Relaxed point defects in CuInZn2Se4 (I-42m)

Each is one defect in a periodic cell, named by the atoms that it adds and removes. Nearby atoms may have rearranged, and its site needn't be the most stable one. Unless it was free, the lattice is the bulk crystal's, which may come from another functional.

One Se vacancy (Cu6In6Se23Zn12, charge +2), loosely relaxed in r2SCAN:
47
Lattice="2.8673 -8.6018 -5.7484 2.8673 8.6018 -5.7484 8.6018 -2.8673 5.7484" pbc="T T T"
Zn 5.705 -2.863 -8.71
Zn 8.949 -0.382 -8.253
Zn 5.369 3.214 -8.269
Se 4.179 -4.175 -7.251
Se 7.191 -1.58 -7.203
Se 4.191 1.451 -7.225
In 6.137 -5.333 -6.128
Cu 8.535 -2.964 -5.716
Cu 2.896 -2.804 -5.749
In 5.757 0.021 -5.716
In 11.471 -0.034 -5.682
Cu 8.602 2.854 -5.745
In 5.722 5.741 -5.692
Se 12.979 -4.18 -4.277
Se 4.213 -1.485 -4.27
Se 9.906 -1.546 -4.288
Se 7.29 1.506 -4.281
Se 4.213 4.193 -4.272
Se 7.23 -4.245 -4.139
Zn 8.659 -5.808 -2.851
Zn 11.404 -2.881 -2.9
Zn 2.854 0.038 -2.9
Zn 8.603 -0.013 -2.857
Zn 5.795 2.853 -2.917
Zn 5.669 -2.809 -2.849
Se 10.105 -10.065 -1.511
Se 10.111 -4.394 -1.473
Se 1.402 -1.372 -1.509
Se 7.082 -1.353 -1.474
Se 4.439 1.322 -1.493
Se 10.135 1.351 -1.501
Se 7.079 4.386 -1.486
Se 7.095 -7.103 -1.448
Se 4.379 -4.383 -1.448
Cu 11.136 5.397 -0.369
In 8.6 -2.864 -0.001
Cu 5.808 0.03 0.004
Cu 11.479 0.001 -0.029
In 8.627 2.876 -0.03
Se 10.122 -7.043 1.436
Se 4.426 -1.338 1.44
Se 7.073 -4.378 1.454
Se 10.131 -1.344 1.451
Se 7.131 1.364 1.465
Zn 8.573 -5.71 2.843
Zn 8.629 -0.017 2.825
Zn 5.749 -2.88 2.86

One Se vacancy (Cu6In6Se23Zn12, charge -2), relaxed in r2SCAN:
47
Lattice="2.8673 -8.6018 -5.7484 2.8673 8.6018 -5.7484 8.6018 -2.8673 5.7484" pbc="T T T"
Zn 5.754 -2.84 -8.591
Zn 6.328 2.317 -8.482
Zn 8.097 0.578 -8.442
Se 4.263 -4.211 -7.251
Se 7.285 -1.493 -7.204
Se 4.26 1.505 -7.213
Cu 2.906 2.89 -5.76
In 4.911 -6.506 -5.692
Cu 8.479 -3.012 -5.684
In 5.711 -0.062 -5.723
Se 7.031 -4.45 -4.402
Se 13.103 -4.091 -4.332
Se 4.213 -1.583 -4.279
Se 9.928 -1.55 -4.289
Se 7.252 1.516 -4.287
Se 4.258 4.272 -4.289
Zn 8.545 -5.645 -2.956
Zn 5.825 -2.969 -2.937
Zn 11.494 -2.851 -2.869
Zn 2.993 0.035 -2.898
Zn 8.597 -0.005 -2.879
Zn 5.719 2.861 -2.856
Se 10.114 -10.018 -1.555
Se 10.133 -4.396 -1.496
Se 1.423 -1.354 -1.535
Se 7.075 -1.358 -1.487
Se 4.35 1.418 -1.466
Se 10.147 1.375 -1.506
Se 7.097 4.436 -1.504
Se 7.182 -7.035 -1.419
Se 4.434 -4.335 -1.415
Cu 11.435 -5.843 -0.005
Cu 5.806 -5.686 0.045
In 8.631 -2.854 -0.022
In 2.956 -2.784 0.039
Cu 5.662 0.003 -0.027
In 8.67 2.963 -0.037
In 8.645 -8.564 0.061
Se 7.102 1.432 1.375
Se 7.145 -4.337 1.533
Se 10.14 -1.336 1.461
Se 10.299 -7.277 1.585
Se 4.251 -1.143 1.569
Zn 8.736 -5.803 2.817
Zn 5.678 -2.737 2.819
Zn 8.635 0.156 2.806
Cu 8.66 -2.781 5.541

One Se vacancy (Cu6In6Se23Zn12, charge -1, atomic moments summing to 0.6 μB), loosely relaxed in r2SCAN:
47
Lattice="2.8673 -8.6018 -5.7484 2.8673 8.6018 -5.7484 8.6018 -2.8673 5.7484" pbc="T T T"
Zn 5.759 -2.895 -8.586
Zn 8.276 0.385 -8.558
Se 4.334 1.525 -7.302
Se 4.257 -4.213 -7.2
Se 7.26 -1.48 -7.231
Cu 2.933 2.862 -5.818
Cu 8.554 -2.921 -5.744
In 5.709 -0.029 -5.729
In 5.27 -6.076 -5.399
Se 7.159 -4.295 -4.332
Se 13.016 -4.201 -4.267
Se 4.205 -1.533 -4.257
Se 9.938 -1.52 -4.296
Se 7.223 1.526 -4.261
Se 4.239 4.233 -4.298
Zn 3.455 -6.208 -2.928
Zn 8.599 -5.655 -2.913
Zn 5.803 -2.882 -2.888
Zn 11.475 -2.829 -2.872
Zn 8.597 0.01 -2.885
Zn 2.939 0.068 -2.87
Zn 5.681 2.857 -2.82
Se 10.115 -10.038 -1.546
Se 7.145 -7.039 -1.45
Se 4.436 -4.373 -1.469
Se 10.142 -4.364 -1.472
Se 1.405 -1.37 -1.532
Se 7.078 -1.317 -1.46
Se 10.149 1.365 -1.516
Se 7.098 4.415 -1.506
Se 4.301 1.423 -1.395
Cu 11.186 5.466 -0.335
In 8.64 -8.567 0.038
Cu 11.441 -5.793 0.013
Cu 5.761 -5.714 0.039
In 2.921 -2.846 0.013
In 8.611 -2.845 -0.006
Cu 5.666 0.02 0.003
In 8.627 2.894 -0.036
Se 10.154 -1.327 1.437
Se 7.098 1.389 1.438
Se 10.29 -7.262 1.55
Se 7.115 -4.354 1.511
Se 4.229 -1.186 1.538
Zn 8.715 -5.805 2.797
Zn 5.677 -2.762 2.823
Zn 8.677 0.108 2.841

One Zn vacancy (Cu6In6Se24Zn11, charge -2), relaxed in r2SCAN:
47
Lattice="2.8673 -8.6018 -5.7484 2.8673 8.6018 -5.7484 8.6018 -2.8673 5.7484" pbc="T T T"
Zn 5.742 -2.868 -8.616
Se 4.276 1.571 -7.295
Se 4.227 -4.226 -7.211
Se 7.241 -1.505 -7.223
Cu 8.593 -2.864 -5.755
In 5.649 0.042 -5.805
Cu 2.908 2.8 -5.783
Cu 2.944 -8.576 -5.699
In 5.679 -5.813 -5.686
Se 7.238 -4.225 -4.287
Se 12.98 -4.215 -4.268
Se 4.23 -1.532 -4.276
Se 9.962 -1.51 -4.289
Se 7.244 1.51 -4.303
Se 4.228 4.231 -4.292
Se 4.167 -7.197 -4.197
Zn 5.682 -8.57 -2.944
Zn 8.568 -5.725 -2.861
Zn 2.871 -0.033 -2.877
Zn 8.612 0.014 -2.898
Zn 5.742 2.868 -2.904
Zn 5.701 -2.92 -2.806
Zn 11.499 -2.803 -2.806
Se 4.325 -4.438 -1.557
Se 7.074 -7.097 -1.479
Se 10.114 -4.382 -1.482
Se 1.356 -1.364 -1.469
Se 7.101 -1.343 -1.485
Se 4.384 1.361 -1.493
Se 10.126 1.355 -1.479
Se 7.091 4.377 -1.477
Se 10.114 -10.114 -1.44
In 2.945 -2.92 -0.068
Cu 11.403 -5.772 0.042
Cu 5.701 -5.662 -0.042
In 8.601 -2.872 0.004
Cu 5.722 -0.005 -0.004
In 8.623 2.866 0.003
In 8.642 -8.509 0.055
Se 7.08 -4.373 1.483
Se 4.375 -1.361 1.483
Se 10.111 -1.35 1.486
Se 7.081 1.357 1.477
Se 10.164 -7.142 1.55
Zn 8.662 -5.757 2.801
Zn 5.745 -2.844 2.885
Zn 8.592 -0.001 2.903

One Zn vacancy (Cu6In6Se24Zn11, charge -1, atomic moments summing to 0.8 μB), relaxed in r2SCAN:
47
Lattice="2.8673 -8.6018 -5.7484 2.8673 8.6018 -5.7484 8.6018 -2.8673 5.7484" pbc="T T T"
Zn 5.746 -2.859 -8.615
Se 4.279 1.58 -7.308
Se 4.233 -4.224 -7.216
Se 7.238 -1.504 -7.211
Cu 8.599 -2.866 -5.754
In 5.644 0.047 -5.799
Cu 2.913 2.805 -5.781
Cu 2.931 -8.573 -5.722
In 5.687 -5.801 -5.686
Se 7.237 -4.222 -4.281
Se 12.978 -4.216 -4.269
Se 4.229 -1.532 -4.272
Se 9.962 -1.508 -4.29
Se 7.238 1.512 -4.299
Se 4.228 4.229 -4.286
Se 4.172 -7.233 -4.219
Zn 5.685 -8.583 -2.915
Zn 8.577 -5.725 -2.875
Zn 2.876 -0.025 -2.877
Zn 8.611 0.01 -2.899
Zn 5.739 2.864 -2.891
Zn 5.704 -2.918 -2.804
Zn 11.5 -2.803 -2.807
Se 4.316 -4.448 -1.567
Se 10.104 -10.112 -1.451
Se 7.075 -7.091 -1.483
Se 10.119 -4.388 -1.484
Se 1.36 -1.363 -1.464
Se 7.1 -1.345 -1.484
Se 4.379 1.359 -1.485
Se 10.129 1.351 -1.485
Se 7.09 4.374 -1.476
Cu 11.413 -5.775 0.029
Cu 5.701 -5.664 -0.05
In 2.952 -2.927 -0.046
In 8.603 -2.871 0
Cu 5.724 -0.007 -0.01
In 8.619 2.861 0.005
In 8.642 -8.51 0.068
Se 10.17 -7.113 1.549
Se 7.07 -4.371 1.479
Se 4.376 -1.351 1.484
Se 10.114 -1.357 1.487
Se 7.082 1.35 1.477
Zn 8.642 -5.75 2.818
Zn 5.73 -2.845 2.885
Zn 8.597 0.002 2.897

One In vacancy (Cu6In5Se24Zn12, charge -3), relaxed in r2SCAN:
47
Lattice="2.8673 -8.6018 -5.7484 2.8673 8.6018 -5.7484 8.6018 -2.8673 5.7484" pbc="T T T"
Cu 5.728 -0.005 -11.478
Zn 5.877 -2.785 -8.552
Zn 8.507 -0.122 -8.562
Zn 5.621 2.79 -8.533
Se 4.237 -4.202 -7.236
Se 7.132 -1.389 -7.112
Se 4.348 1.386 -7.113
In 5.737 -5.738 -5.755
Cu 8.531 -2.811 -5.836
Cu 2.945 2.795 -5.83
In 5.732 5.684 -5.755
Cu 2.941 -2.792 -5.68
In 11.434 0.014 -5.725
Cu 8.534 2.792 -5.683
Se 4.353 -1.384 -4.397
Se 7.118 1.384 -4.406
Se 4.223 -7.236 -4.271
Se 7.239 -4.208 -4.278
Se 12.975 -4.223 -4.252
Se 9.931 -1.522 -4.284
Se 4.216 4.202 -4.27
Zn 5.605 -2.792 -2.958
Zn 2.97 -0.112 -2.957
Zn 8.518 0.114 -2.985
Zn 5.854 2.789 -2.982
Zn 8.591 -5.713 -2.866
Zn 11.473 2.858 -2.877
Zn 8.598 5.729 -2.88
Zn 11.536 -2.716 -2.807
Se 10.11 -10.098 -1.477
Se 7.074 -7.101 -1.501
Se 4.387 -4.397 -1.495
Se 10.137 -4.373 -1.489
Se 1.366 -1.353 -1.479
Se 7.099 -1.36 -1.505
Se 10.119 1.33 -1.485
Se 4.384 1.369 -1.496
Se 7.079 4.382 -1.482
In 8.613 -2.85 -0.019
Cu 5.743 -0.005 -0.031
In 8.635 2.892 -0.024
Se 10.132 -7.078 1.459
Se 7.083 -4.389 1.456
Se 4.377 -1.361 1.459
Se 10.137 -1.362 1.476
Se 7.099 1.364 1.46
Zn 8.637 0.008 2.866

One In vacancy (Cu6In5Se24Zn12, charge -2, atomic moments summing to 0.8 μB), relaxed in r2SCAN:
47
Lattice="2.8673 -8.6018 -5.7484 2.8673 8.6018 -5.7484 8.6018 -2.8673 5.7484" pbc="T T T"
Cu 5.737 -0.005 -11.482
Zn 5.828 -2.806 -8.564
Zn 8.528 -0.085 -8.582
Zn 5.649 2.809 -8.558
Se 4.222 -4.21 -7.237
Se 7.16 -1.421 -7.15
Se 4.339 1.409 -7.141
In 5.741 -5.734 -5.757
Cu 8.536 -2.814 -5.823
Cu 2.937 2.792 -5.822
In 5.732 5.692 -5.759
Cu 2.952 -2.787 -5.678
In 11.45 0.019 -5.736
Cu 8.537 2.792 -5.684
Se 4.359 -1.384 -4.397
Se 7.122 1.403 -4.391
Se 4.222 -7.237 -4.271
Se 7.237 -4.206 -4.267
Se 12.979 -4.221 -4.258
Se 9.942 -1.512 -4.281
Se 4.216 4.197 -4.266
Zn 2.972 -0.106 -2.956
Zn 8.514 0.102 -2.973
Zn 5.826 2.78 -2.956
Zn 8.6 -5.711 -2.864
Zn 5.613 -2.786 -2.944
Zn 11.527 -2.746 -2.819
Se 10.113 -10.108 -1.479
Se 7.08 -7.092 -1.498
Se 4.391 -4.399 -1.491
Se 10.137 -4.367 -1.485
Se 7.096 -1.357 -1.5
Se 1.367 -1.349 -1.485
Se 10.125 1.325 -1.483
Se 4.379 1.359 -1.489
Se 7.066 4.387 -1.482
In 8.601 -2.857 -0.019
Cu 5.74 -0.007 -0.026
In 8.627 2.883 -0.007
Se 10.144 -7.072 1.462
Se 7.079 -4.398 1.464
Se 4.378 -1.358 1.464
Se 10.126 -1.369 1.479
Se 7.088 1.363 1.462
Zn 8.616 -5.74 2.873
Zn 5.733 -2.869 2.866
Zn 8.62 0.003 2.861

One interstitial Se atom (Cu6In6Se25Zn12, charge -2), loosely relaxed in r2SCAN:
49
Lattice="2.8673 -8.6018 -5.7484 2.8673 8.6018 -5.7484 8.6018 -2.8673 5.7484" pbc="T T T"
Zn 5.804 -2.704 -8.778
Zn 8.634 -0.061 -8.6
Se 7.315 -1.545 -7.199
Se 4.247 1.519 -7.239
Cu 8.726 -2.967 -5.791
Se 4.866 -3.587 -5.718
In 5.676 -0.07 -5.738
In 11.485 -0.036 -5.733
In 6.068 -5.723 -5.5
Cu 2.733 -2.612 -5.372
Se 13.115 -3.871 -4.445
Se 4.348 -7.256 -4.268
Se 9.959 -1.512 -4.261
Se 7.241 1.514 -4.337
Se 4.268 4.214 -4.346
Se 7.705 -4.327 -4.073
Se 4.036 -1.091 -4.038
Zn 5.631 -3.041 -3.392
Se 12.32 -6.716 -2.886
Zn 2.909 -5.781 -2.916
Zn 11.524 -2.877 -2.902
Zn 8.538 0.004 -2.88
Zn 2.504 0.299 -2.869
Zn 11.352 2.848 -2.892
Zn 5.791 2.907 -2.883
Zn 8.55 5.645 -2.886
Zn 8.876 -5.994 -2.831
Se 6.937 -1.471 -1.728
Se 10.079 -10.073 -1.603
Se 4.425 -4.388 -1.605
Se 4.22 1.454 -1.601
Se 7.143 -7.131 -1.48
Se 1.275 -1.358 -1.53
Se 10.047 1.351 -1.469
Se 10.236 -4.455 -1.447
Se 7.226 4.241 -1.417
Cu 5.411 -0.237 -0.363
In 8.485 -2.961 -0.268
Cu 0.13 0.251 -0.164
Cu 5.725 -5.753 -0.08
In 2.86 -2.916 -0.147
Cu 11.471 0.018 -0.053
In 8.748 2.706 0.412
Se 6.681 1.16 1.082
Se 9.907 -1.364 1.197
Se 7.058 -4.39 1.394
Se 4.318 -1.459 1.423
Se 10.054 -7.112 1.539
Zn 8.25 -0.111 2.432

One interstitial Se atom (Cu6In6Se25Zn12, charge -1, atomic moments summing to 0.7 μB), loosely relaxed in r2SCAN:
49
Lattice="2.8673 -8.6018 -5.7484 2.8673 8.6018 -5.7484 8.6018 -2.8673 5.7484" pbc="T T T"
Zn 5.808 -2.651 -8.895
Zn 5.756 2.812 -8.616
Se 7.314 -1.521 -7.259
Se 4.231 1.494 -7.2
Se 4.736 -3.767 -6.374
Cu 8.648 -2.915 -5.777
In 5.74 -0.068 -5.763
Cu 8.582 2.829 -5.763
In 11.48 -0.034 -5.74
In 5.954 -5.783 -5.557
Cu 2.785 -2.781 -5.458
Se 13.09 -3.848 -4.496
Se 9.949 -1.523 -4.267
Se 7.234 1.493 -4.289
Se 4.246 4.205 -4.333
Se 4.305 -7.259 -4.247
Se 7.426 -4.191 -4.126
Se 4.192 -1.361 -4.118
Se 12.272 -6.7 -3.012
Zn 5.793 -8.618 -2.85
Zn 8.705 -5.83 -2.852
Zn 5.735 -2.873 -2.93
Zn 11.526 -2.878 -2.908
Zn 8.595 0.009 -2.876
Zn 2.691 0.116 -2.902
Zn 11.395 2.833 -2.87
Zn 5.767 2.904 -2.882
Zn 8.585 5.676 -2.87
Se 10.104 -10.05 -1.598
Se 4.267 1.409 -1.601
Se 7.121 -7.099 -1.454
Se 10.228 -4.471 -1.476
Se 4.407 -4.408 -1.523
Se 1.325 -1.369 -1.527
Se 7.075 -1.386 -1.52
Se 10.072 1.352 -1.462
Se 7.154 4.313 -1.441
Cu 5.427 -0.189 -0.264
Cu 0.157 0.24 -0.193
In 8.587 -2.993 -0.138
In 2.852 -2.911 -0.083
Cu 11.452 -0.003 -0.03
In 8.659 2.813 0.233
Se 6.64 1.281 1.141
Se 10.003 -1.405 1.31
Se 7.068 -4.411 1.442
Se 10.076 -7.143 1.547
Se 4.333 -1.443 1.453
Zn 8.23 -0.115 2.416

One interstitial Zn atom (Cu6In6Se24Zn13, charge +2), relaxed in r2SCAN:
49
Lattice="2.8673 -8.6018 -5.7484 2.8673 8.6018 -5.7484 8.6018 -2.8673 5.7484" pbc="T T T"
Zn 5.747 -2.87 -8.626
Zn 5.726 2.842 -8.588
Se 4.284 -4.237 -7.198
Se 7.23 -1.49 -7.249
Se 4.144 1.566 -7.195
Cu 8.576 -2.82 -5.781
In 5.704 0.023 -5.799
Cu 8.596 2.821 -5.766
Cu 2.883 -8.566 -5.731
In 5.767 -5.778 -5.719
Cu 2.898 -2.929 -5.739
In 5.736 5.72 -5.727
Se 7.27 -4.193 -4.294
Se 4.215 -1.515 -4.3
Se 9.962 -1.53 -4.307
Se 7.2 1.523 -4.304
Se 4.159 4.21 -4.31
Se 4.223 -7.246 -4.249
Se 13.024 -4.154 -4.236
Zn 5.627 -2.975 -2.971
Zn 8.598 0.008 -3.043
Zn 5.746 -8.623 -2.907
Zn 11.476 -2.817 -2.874
Zn 5.686 2.878 -2.919
Zn 8.484 -5.645 -2.78
Zn 3.015 -0.101 -2.735
Se 7.01 4.46 -1.558
Se 10.102 -10.139 -1.462
Se 7.079 -7.112 -1.486
Se 10.198 -4.459 -1.517
Se 4.382 -4.399 -1.459
Se 7.197 -1.445 -1.496
Se 10.008 1.448 -1.501
Se 1.358 -1.334 -1.447
Se 4.467 1.343 -1.44
In 8.606 -8.595 0.001
In 8.626 -3.135 0.01
Cu 5.911 -0.017 -0.001
Zn 8.614 0.001 0.005
Cu 11.279 0.018 0.007
In 8.574 3.16 -0.014
Se 4.418 -1.326 1.428
Se 10.14 -7.113 1.483
Se 7.038 -4.46 1.512
Se 10.044 -1.443 1.513
Se 7.185 1.428 1.49
Zn 8.734 -5.657 2.794
Zn 5.727 -2.825 2.841
Zn 8.612 0 3.035

One interstitial In atom (Cu6In7Se24Zn12, charge +3), loosely relaxed in r2SCAN:
49
Lattice="2.8673 -8.6018 -5.7484 2.8673 8.6018 -5.7484 8.6018 -2.8673 5.7484" pbc="T T T"
Zn 5.983 -2.71 -8.406
Se 4.241 -4.242 -7.206
Se 4.197 1.535 -7.228
Se 7.325 -1.33 -7.101
In 5.77 -5.829 -5.701
Cu 8.561 -2.829 -5.679
In 11.406 0.042 -5.704
In 5.685 0.081 -5.663
Cu 2.882 8.518 -5.708
Se 4.168 -7.271 -4.267
Se 7.266 -4.263 -4.29
Se 12.962 -4.333 -4.301
Se 4.232 -1.562 -4.294
Se 7.289 1.551 -4.268
Se 4.276 4.295 -4.263
Se 9.964 -1.537 -4.245
Zn 5.763 -8.53 -2.909
Zn 2.87 -5.71 -2.869
Zn 8.636 -5.729 -2.878
Zn 5.745 -2.92 -2.901
Zn 8.553 -0.062 -2.911
Zn 5.724 2.798 -2.894
Zn 11.455 -2.876 -2.847
Zn 2.963 -0.076 -2.831
Se 6.879 4.577 -1.645
Se 7.122 -7.061 -1.507
Se 4.406 -4.408 -1.482
Se 10.143 -4.406 -1.491
Se 7.076 -1.385 -1.509
Se 1.362 -1.339 -1.487
Se 4.425 1.329 -1.47
Se 10.041 1.421 -1.513
Se 9.982 -10.255 -1.337
In 8.371 3.109 -0.31
In 8.549 -2.935 -0.074
In 2.96 -2.797 -0.082
Cu 5.773 -5.735 -0.02
Cu 11.441 -5.732 0.005
Cu 5.821 -0.001 -0.02
Cu 11.452 -0.004 -0.046
Se 4.4 -1.274 1.441
Se 7.197 1.349 1.416
Se 10.128 -7.094 1.471
Se 7.088 -4.399 1.479
Se 10.088 -1.45 1.521
In 10.031 1.417 1.515
Zn 8.67 -5.696 2.835
Zn 5.722 -2.832 2.756
Zn 8.467 -0.285 3.085

One interstitial In atom (Cu6In7Se24Zn12, charge +1), loosely relaxed in r2SCAN:
49
Lattice="2.8673 -8.6018 -5.7484 2.8673 8.6018 -5.7484 8.6018 -2.8673 5.7484" pbc="T T T"
Cu 5.789 -0.034 -11.438
Zn 5.794 -2.815 -8.625
Zn 8.551 0.041 -8.582
Se 7.247 -1.479 -7.191
Se 4.224 1.526 -7.245
Se 4.307 -4.121 -7.146
Cu 8.558 2.813 -5.794
Cu 2.931 2.881 -5.765
In 5.656 5.701 -5.828
In 5.75 -5.716 -5.686
Cu 8.578 -2.817 -5.722
In 5.694 0.008 -5.733
In 11.443 0.038 -5.7
Se 4.222 -7.235 -4.261
Se 7.245 -4.175 -4.258
Se 13.001 -4.205 -4.252
Se 4.173 -1.51 -4.283
Se 9.94 -1.5 -4.263
Se 7.214 1.534 -4.287
Se 4.209 4.237 -4.273
Zn 2.871 -5.731 -2.879
Zn 5.671 -2.866 -2.92
Zn 11.478 -2.828 -2.895
Zn 2.864 -0.017 -2.867
Zn 8.582 0.04 -2.913
Zn 11.464 2.804 -2.863
Zn 5.722 2.878 -2.905
Zn 8.541 -5.66 -2.84
Zn 8.559 5.502 -2.77
Se 7.056 -1.346 -1.604
Se 7.094 -7.089 -1.491
Se 4.374 -4.383 -1.49
Se 10.159 -4.393 -1.512
Se 1.306 -1.345 -1.513
Se 10.106 1.319 -1.461
Se 4.315 1.422 -1.519
Se 7.012 4.346 -1.401
Se 10.138 -10.114 -1.329
In 8.659 -2.934 -0.06
Cu 5.6 0.084 -0.129
Cu 11.434 -5.726 0.013
In 8.67 2.9 -0.018
Se 7.076 -4.554 1.449
Se 10.129 -7.084 1.489
Se 4.218 -1.396 1.493
In 7.014 -1.268 1.512
Se 10.242 -1.322 1.466
Se 7.102 1.507 1.513
Zn 8.824 0.092 3.015

One interstitial In atom (Cu6In7Se24Zn12, charge +2, atomic moments summing to 0.8 μB), loosely relaxed in r2SCAN:
49
Lattice="2.8673 -8.6018 -5.7484 2.8673 8.6018 -5.7484 8.6018 -2.8673 5.7484" pbc="T T T"
Zn 5.921 -2.71 -8.457
Se 4.223 1.52 -7.25
Se 4.257 -4.246 -7.138
Se 7.312 -1.372 -7.128
In 5.795 -5.805 -5.682
Cu 8.573 -2.837 -5.704
In 11.425 0.032 -5.702
In 5.69 0.058 -5.683
Cu 2.897 8.564 -5.716
Se 4.2 -7.263 -4.259
Se 7.281 -4.238 -4.268
Se 12.963 -4.213 -4.286
Se 4.23 -1.551 -4.281
Se 9.95 -1.527 -4.256
Se 7.269 1.537 -4.276
Se 4.321 4.28 -4.275
Zn 5.768 -8.542 -2.891
Zn 2.879 -5.713 -2.88
Zn 8.62 -5.741 -2.869
Zn 5.751 -2.897 -2.895
Zn 11.448 -2.857 -2.86
Zn 8.554 -0.043 -2.916
Zn 5.738 2.805 -2.887
Zn 2.924 -0.082 -2.836
Se 10.039 1.413 -1.559
Se 6.935 4.525 -1.604
Se 7.111 -7.066 -1.479
Se 4.412 -4.401 -1.494
Se 10.147 -4.411 -1.495
Se 1.354 -1.353 -1.471
Se 7.079 -1.372 -1.499
Se 4.397 1.335 -1.491
Se 10.01 -10.224 -1.372
In 8.407 3.067 -0.205
In 8.554 -2.942 -0.077
In 2.961 -2.814 -0.068
Cu 11.474 -0.03 -0.09
Cu 5.75 -5.738 -0.011
Cu 11.451 -5.731 0.015
Cu 5.766 -0.002 -0.034
Se 4.394 -1.286 1.449
Se 7.086 1.337 1.434
Se 10.123 -7.087 1.481
Se 7.075 -4.392 1.47
Se 10.088 -1.496 1.499
In 10.067 1.381 1.502
Zn 8.64 -5.696 2.839
Zn 5.719 -2.837 2.773
Zn 8.482 -0.221 3.05

Se in place of one Cu atom (Cu5In6Se25Zn12, charge +3), loosely relaxed in r2SCAN:
48
Lattice="2.8673 -8.6018 -5.7484 2.8673 8.6018 -5.7484 8.6018 -2.8673 5.7484" pbc="T T T"
Se 5.699 -0.02 -11.397
Zn 5.629 2.938 -8.554
Zn 5.835 -2.924 -8.545
Zn 8.677 -0.121 -8.541
Se 4.214 -4.2 -7.224
Se 7.243 -1.517 -7.183
Se 4.213 1.521 -7.203
In 5.826 -5.671 -5.843
Cu 2.876 -2.85 -5.767
Cu 8.59 2.848 -5.75
Cu 8.566 -2.897 -5.732
In 5.723 0.01 -5.716
In 11.354 0.083 -5.668
In 5.811 5.642 -5.681
Se 7.232 -4.22 -4.253
Se 4.209 -1.536 -4.28
Se 9.898 -1.525 -4.283
Se 7.246 1.523 -4.273
Se 4.199 4.203 -4.276
Se 4.314 -7.179 -4.168
Se 12.863 -4.294 -4.144
Zn 2.955 0.086 -2.962
Zn 8.613 -5.72 -2.891
Zn 5.727 -2.843 -2.864
Zn 8.568 0.004 -2.878
Zn 11.413 2.827 -2.936
Zn 5.746 2.871 -2.895
Zn 8.556 5.654 -2.936
Zn 11.35 -2.744 -2.778
Se 9.991 -9.982 -1.582
Se 1.501 -1.451 -1.592
Se 7.068 -7.058 -1.515
Se 4.399 -4.411 -1.501
Se 10.116 -4.393 -1.483
Se 7.083 -1.35 -1.48
Se 4.426 1.341 -1.485
Se 10.137 1.33 -1.497
Se 7.059 4.399 -1.475
In 8.533 2.786 -0.114
In 8.599 -2.861 -0.019
Cu 5.766 0.004 -0.008
Cu 11.465 0.003 -0.005
Se 10.128 -7.065 1.445
Se 7.082 -4.395 1.444
Se 10.124 -1.352 1.451
Se 4.411 -1.346 1.452
Se 7.082 1.35 1.472
Zn 8.69 0.058 2.798

Se in place of one Cu atom (Cu5In6Se25Zn12, charge +1), loosely relaxed in r2SCAN:
48
Lattice="2.8673 -8.6018 -5.7484 2.8673 8.6018 -5.7484 8.6018 -2.8673 5.7484" pbc="T T T"
Zn 5.852 -2.961 -8.574
Zn 8.71 -0.131 -8.559
Zn 5.696 2.961 -8.527
Se 4.225 -4.228 -7.234
Se 7.271 -1.542 -7.202
Se 4.23 1.505 -7.215
In 5.802 -5.74 -5.837
Cu 2.882 -2.868 -5.761
Cu 8.596 2.846 -5.764
Cu 2.882 2.863 -5.755
Cu 8.597 -2.912 -5.726
In 5.754 -0.001 -5.743
In 11.421 0.024 -5.706
Se 13.817 -2.365 -5.262
Se 7.247 -4.259 -4.277
Se 4.257 -1.548 -4.312
Se 9.932 -1.541 -4.272
Se 7.274 1.502 -4.283
Se 4.254 4.213 -4.309
Se 4.349 -7.131 -4.088
Se 12.828 -4.36 -4.064
Zn 8.543 5.642 -2.996
Zn 8.612 -5.758 -2.884
Zn 5.744 -2.879 -2.886
Zn 2.893 -0.071 -2.918
Zn 8.603 -0.005 -2.87
Zn 5.755 2.853 -2.916
Zn 11.355 -2.826 -2.758
Se 9.958 -9.948 -1.709
Se 1.385 -1.366 -1.552
Se 7.069 -7.083 -1.493
Se 7.093 -1.359 -1.493
Se 4.408 1.321 -1.531
Se 10.171 1.336 -1.514
Se 7.077 4.389 -1.497
Se 4.41 -4.361 -1.449
Se 10.067 -4.411 -1.435
In 2.842 -2.837 -0.073
In 8.6 2.825 -0.122
In 8.568 -2.863 0.018
Cu 5.76 0.008 -0.029
Se 10.152 -7.103 1.44
Se 4.392 -1.363 1.411
Se 10.155 -1.38 1.446
Se 7.108 1.375 1.419
Se 7.096 -4.438 1.46
Zn 8.7 0.06 2.742
Zn 8.68 -5.736 2.843

Se in place of one Zn atom (Cu6In6Se25Zn11, charge +1, atomic moments summing to 0.7 μB), relaxed in r2SCAN:
48
Lattice="2.8673 -8.6018 -5.7484 2.8673 8.6018 -5.7484 8.6018 -2.8673 5.7484" pbc="T T T"
Se 5.332 2.451 -8.993
Zn 5.734 -2.851 -8.621
Zn 8.669 -0.075 -8.567
Se 4.224 -4.207 -7.226
Se 7.249 -1.524 -7.206
Se 4.055 1.411 -7.063
In 5.803 -5.678 -5.784
Cu 2.897 -2.81 -5.776
Cu 8.622 -2.858 -5.731
In 5.801 -0.024 -5.676
Cu 2.843 2.935 -5.662
Se 4.396 -7.429 -4.419
Se 7.267 -4.199 -4.258
Se 12.989 -4.204 -4.262
Se 9.966 -1.5 -4.265
Se 4.247 4.257 -4.252
Se 4.235 -1.518 -4.249
Se 7.275 1.534 -4.24
Zn 8.582 -5.761 -2.893
Zn 11.41 -2.93 -2.893
Zn 2.88 0.008 -2.864
Zn 8.629 0.01 -2.857
Zn 5.74 2.886 -2.863
Zn 5.758 -2.856 -2.836
Zn 11.413 2.93 -2.819
Se 10.125 -10.108 -1.47
Se 7.057 -7.077 -1.49
Se 10.073 -4.405 -1.478
Se 1.376 -1.362 -1.481
Se 7.108 -1.318 -1.471
Se 4.411 1.353 -1.481
Se 10.123 1.368 -1.455
Se 7.091 4.399 -1.467
Se 4.458 -4.357 -1.431
In 8.566 -8.599 -0.039
Cu 5.731 -5.695 0.022
In 2.915 -2.869 0
In 8.604 -2.839 0
Cu 5.765 0.019 0.004
In 8.597 2.888 0.014
Se 10.006 -6.915 1.363
Se 7.08 -4.35 1.482
Se 10.12 -1.351 1.498
Se 4.424 -1.34 1.474
Se 7.1 1.358 1.481
Zn 5.732 -2.85 2.887
Zn 8.601 0.011 2.881
Cu 8.6 -2.896 5.71
